Relaxed structures from a DFT study of an N vacancy in a stack of amorphous HfO2 between TaN(001) electrodes

They can include metastable forms and reference structures, such as a clean host or a free molecule. Learned potentials proposed many of the starting structures, and made any amorphous part.

A periodic cell (Hf57N64O114Ta65), relaxed in r2SCAN:
300
Lattice="11.2093 0 0 0 11.2093 0 0.0931 0.4669 27.5963" pbc="T T T"
Ta 7.05 1.595 0.027
Ta 8.607 3.994 0.01
N 10.967 4.518 0.03
N 8.419 6.267 0.041
Ta 8.222 8.52 0.03
Ta 2.989 0.709 0.127
Ta 4.701 3.13 0.126
Ta 6.362 5.603 0.057
Ta 10.514 6.929 0.053
N 5.792 8.026 0.131
Ta 0.99 9.333 0.076
Ta 9.746 10.889 0.062
N 0.691 0.258 0.178
N 9.304 1.925 0.209
Ta 0.338 2.359 0.215
Ta 1.957 4.806 0.166
Ta 3.558 7.514 0.213
N 3.26 9.736 0.234
Ta 5.39 10.388 0.182
N 7.581 10.631 0.166
N 7.969 8.36 2.048
Ta 2.324 2.921 2.108
Ta 6.708 3.653 2.148
N 8.843 4.191 2.112
Ta 3.968 5.487 2.106
Ta 1.597 7.183 2.05
Ta 4.965 1.129 2.152
N 6.196 5.799 2.163
Ta 8.384 6.266 2.243
N 10.602 6.713 2.22
Ta 10.142 8.904 2.151
N 2.713 0.805 2.258
Ta 9.216 2.099 2.327
N 4.507 3.316 2.301
N 1.182 9.235 2.302
N 5.423 10.125 2.3
N 9.63 11.119 2.253
Ta 0.617 0.095 2.386
N 7.14 1.47 2.412
N 0.21 2.337 2.357
Ta 10.916 4.538 2.447
N 1.819 5.051 2.411
N 3.707 7.694 2.427
Ta 5.875 7.948 2.421
Ta 3.292 9.899 2.402
Ta 7.538 10.481 2.38
N 4.885 1.062 4.337
N 4.242 5.316 4.348
Ta 7.945 8.488 4.274
Ta 2.755 0.553 4.42
N 6.717 3.774 4.395
Ta 8.938 4.117 4.375
Ta 6.277 6.01 4.356
Ta 10.488 6.636 4.41
N 1.431 7.21 4.361
N 0.66 0.484 4.549
N 9.249 1.862 4.53
Ta 0.117 2.619 4.463
N 2.389 2.891 4.455
N 10.14 8.81 4.473
Ta 1.099 9.413 4.528
Ta 5.513 10.207 4.482
Ta 9.862 10.955 4.453
Ta 4.631 3.167 4.589
Ta 2.11 5.12 4.558
N 8.387 6.298 4.573
Ta 3.639 7.447 4.588
N 3.333 9.638 4.578
Ta 7.039 1.555 4.654
N 11.123 4.686 4.691
N 5.77 8.091 4.699
N 7.661 10.655 4.668
N 8.006 8.418 6.33
N 2.878 0.776 6.631
Ta 5.051 1.245 6.591
N 8.746 4.305 6.585
Ta 4.024 5.552 6.627
N 6.245 5.799 6.611
N 10.589 6.735 6.647
N 0.859 9.15 6.598
Ta 0.738 0.128 6.691
Ta 9.224 2.127 6.711
N 0.205 2.346 6.656
N 4.539 3.422 6.725
Ta 6.758 3.581 6.715
N 1.821 5.009 6.71
Ta 1.619 7.155 6.681
N 3.744 7.737 6.749
Ta 3.059 9.798 6.718
N 5.362 10.239 6.714
N 9.731 11.052 6.654
N 7.231 1.317 6.782
Ta 2.362 2.896 6.841
Ta 10.868 4.543 6.937
Ta 5.937 8.048 6.871
Ta 8.354 6.43 6.987
Ta 9.969 8.834 7.014
Ta 7.609 10.393 7.032
N 4.966 1.133 8.811
Ta 6.985 1.7 8.845
N 6.72 3.775 8.845
N 1.578 7.184 8.772
Ta 1.072 9.331 8.756
N 0.664 0.321 8.87
Ta 2.807 0.898 8.862
N 9.253 1.975 8.876
Ta 0.367 2.477 8.887
Ta 4.439 3.322 8.89
Ta 9.015 4.114 8.875
Ta 2.044 4.9 8.9
N 4.14 5.487 8.872
Ta 6.266 5.988 8.866
Ta 10.556 6.833 8.889
Ta 3.932 7.622 8.87
N 3.229 9.773 8.945
Ta 5.438 9.997 8.914
Ta 9.75 11.046 8.856
N 11.094 4.709 9.182
N 8.442 6.253 9.244
N 7.544 10.719 9.186
Ta 8.023 8.467 9.253
N 10.172 8.944 9.29
N 5.962 8.021 9.701
O 1.137 9.315 10.813
O 6.769 1.425 10.881
O 3.042 0.715 10.96
O 0.273 2.604 11.024
Hf 2.44 2.82 10.963
O 9.152 4.221 10.971
O 1.909 5.071 11.009
O 6.374 5.765 11.004
O 3.642 7.699 10.98
O 5.053 10.141 11.042
O 9.735 11.232 11.023
O 4.596 3.103 11.133
O 10.509 6.809 11.05
Hf 7.769 10.831 11.315
Hf 8.334 6.062 11.459
Hf 10.481 9.029 11.534
Hf 3.006 9.742 11.459
Hf 11.041 4.773 11.551
Hf 5.698 7.67 11.754
Hf 4.987 1.036 11.865
Hf 2.762 6.375 12.499
Hf 10.866 1.352 12.566
O 4.718 6.155 12.784
O 7.481 7.355 12.849
O 0.065 10.563 12.796
O 6.43 11.203 12.847
Hf 5.31 4.193 12.902
O 2.439 8.348 12.966
O 1.798 1.933 13.094
O 9.611 5.506 13.082
O 7.282 4.231 13.193
O 3.146 4.371 13.207
O 3.398 10.74 13.249
O 8.966 1.734 13.274
O 0.937 5.698 13.275
O 8.659 10.031 13.295
O 10.896 3.402 13.385
O 10.594 8.176 13.474
O 4.931 2.208 13.559
O 5.291 8.599 13.648
Hf 8.945 3.741 14.124
Hf 1.614 3.735 14.2
Hf 7.625 0.505 14.339
Hf 7.269 8.447 14.517
O 0.168 0.943 14.645
Hf 10.805 6.5 14.598
Hf 3.51 8.837 14.607
Hf 10.47 9.946 14.574
Hf 2.37 0.642 14.701
O 3.031 6.911 15.024
O 5.293 4.332 15.074
O 1.669 9.918 15.102
O 6.989 2.051 15.381
O 6.584 10.176 15.357
O 2.761 2.705 15.495
O 4.198 0.469 15.621
O 9.401 5.324 15.567
O 9.031 8.698 15.689
O 9.086 11.345 15.66
Hf 4.877 2.419 15.764
O 0.807 4.963 15.754
O 6.7 7.075 15.769
O 9.433 2.791 16.034
O 0.587 7.587 16.022
Hf 10.851 1.252 16.547
Hf 6.003 5.478 16.561
O 10.916 10.311 16.607
Hf 2.188 6.18 16.735
O 3.61 9.286 16.701
O 1.67 0.845 16.929
Hf 5.455 10.568 17.032
Hf 1.306 9.235 17.098
O 4.14 5.718 17.212
O 5.754 1.388 17.342
O 7.044 3.865 17.298
Hf 10.152 4.494 17.288
Hf 7.802 1.828 17.385
O 0.359 3.012 17.426
Hf 9.057 9.772 17.473
O 7.396 10.903 17.76
O 4.133 3.065 17.914
O 9.589 0.7 18.078
O 2.22 7.619 18.077
Hf 2.105 2.423 18.193
O 5.628 8.856 18.266
O 8.819 5.585 18.432
O 11.265 5.907 18.454
O 10.771 8.724 18.51
O 9.216 3.124 18.628
O 2.267 4.694 18.579
O 8.21 8.287 18.647
O 6.186 5.789 18.745
O 4.332 11.037 18.738
Hf 3.697 8.935 18.907
O 1.894 9.994 18.953
Hf 4.237 5.041 19.246
Hf 4.957 1.616 19.333
O 6.936 2.274 19.34
Hf 7.516 4.291 19.36
Hf 9.73 7.156 19.39
O 0.791 1.6 19.593
O 4.201 7.099 19.619
Hf 6.444 7.704 19.735
Hf 9.994 1.581 19.914
O 3.111 2.196 20.084
Hf 1.278 5.652 20.139
O 10.408 10.803 20.365
Hf 0.783 9.625 20.526
O 5.444 3.928 20.617
O 8.38 0.714 20.772
O 8.006 6.642 20.765
O 1.664 7.647 20.878
O 0.755 3.927 20.975
O 3.187 5.341 21.046
O 10.619 6.005 21.02
O 4.207 9.212 20.966
O 7.074 9.265 21.004
O 5.536 0.836 21.105
O 8.437 3.549 21.059
O 10.224 8.523 21.096
Hf 1.585 1.967 21.52
O 5.62 6.862 21.523
Hf 8.865 10.16 21.657
Hf 7.167 1.89 21.825
O 10.665 2.042 21.829
O 1.691 10.968 21.769
Hf 3.564 7.398 21.854
Hf 10.116 4.189 22.029
Hf 5.592 10.232 22.149
Hf 4.583 4.247 22.564
Hf 7.235 6.881 22.704
O 2.894 3.063 22.788
Hf 10.458 7.31 22.754
O 7.183 11.264 22.898
O 9.171 5.76 23.148
O 8.706 8.441 23.171
O 9.856 11.05 23.186
O 5.843 2.589 23.276
O 6.502 5.05 23.33
O 2.646 8.665 23.315
O 8.683 2.681 23.405
O 3.909 6.02 23.388
O 5.918 8.538 23.446
O 4.235 11.124 23.422
O 11.188 3.764 23.645
O 0.793 6.368 23.611
O 1.211 1.34 23.663
Hf 2.326 10.703 23.817
O 11.214 8.877 23.868
Hf 10.386 1.688 24.043
Hf 7.391 3.75 24.705
Hf 2.269 2.913 24.821
Hf 9.564 9.749 24.812
Hf 5.256 1.197 24.897
O 4.223 3.768 24.871
Hf 1.508 7.87 25.007
Hf 11.075 5.04 25.264
O 3.078 1.157 25.365
Hf 4.179 5.765 25.425
O 7.125 1.872 25.49
Hf 5.827 8.588 25.48
O 9.841 0.482 25.6
O 9.117 4.433 25.569
O 2.008 5.197 25.578
O 6.105 6.539 25.556
O 10.768 6.997 25.643
O 3.705 7.821 25.613
O 7.827 9 25.614
O 1.655 9.873 25.557
O 0.375 2.845 25.745
O 5.493 10.564 25.691
N 6.653 4.125 26.68
N 10.342 9.381 26.716
N 5.034 1.643 26.917
N 2.607 3.235 27.367
N 1.588 7.532 27.359
N 4.231 5.789 27.538
